Relaxed point defects in CaPtIn4 (Cmcm)

Each is one defect in a periodic cell, named by the atoms that it adds and removes. Nearby atoms may have rearranged, and its site needn't be the most stable one. Unless it was free, the lattice is the bulk crystal's, which may come from another functional.

One interstitial H atom (Ca6HIn24Pt6), relaxed in r2SCAN with the lattice free:
37
Lattice="0 0 7.6415 6.7189 -8.3184 0 0 16.6367 0" pbc="T T T"
In 0.016 0 0.022
In 4.468 0 0.022
In 6.703 -5.289 0.373
In 4.499 3.029 0.373
In 2.242 11.341 0.38
Pt 4.473 -4.563 1.916
Ca 2.242 -2.169 1.916
Ca 6.657 -2.163 1.916
In 2.242 1.052 1.916
Pt 2.242 3.766 1.916
H 2.242 5.425 1.916
Ca 4.546 6.155 1.916
In 0.014 9.363 1.916
In 4.47 9.363 1.916
Pt 0.011 12.073 1.916
In 6.703 -5.289 3.458
In 4.499 3.029 3.458
In 2.242 11.341 3.451
In 0.016 0 3.81
In 4.468 0 3.81
In 2.242 8.3 3.873
In 4.47 -3.043 4.2
In 0.014 13.594 4.2
In 2.242 5.278 4.261
Pt 6.707 -3.763 5.736
In 2.242 -1.062 5.736
In 6.672 -1.05 5.736
Ca 2.242 2.162 5.736
Ca 6.718 2.162 5.736
Pt 4.495 4.556 5.736
In 4.53 7.269 5.736
Ca 4.485 10.481 5.737
Pt 2.242 12.859 5.737
In 2.242 5.278 7.212
In 4.47 -3.043 7.273
In 0.014 13.594 7.273
In 2.242 8.3 7.6
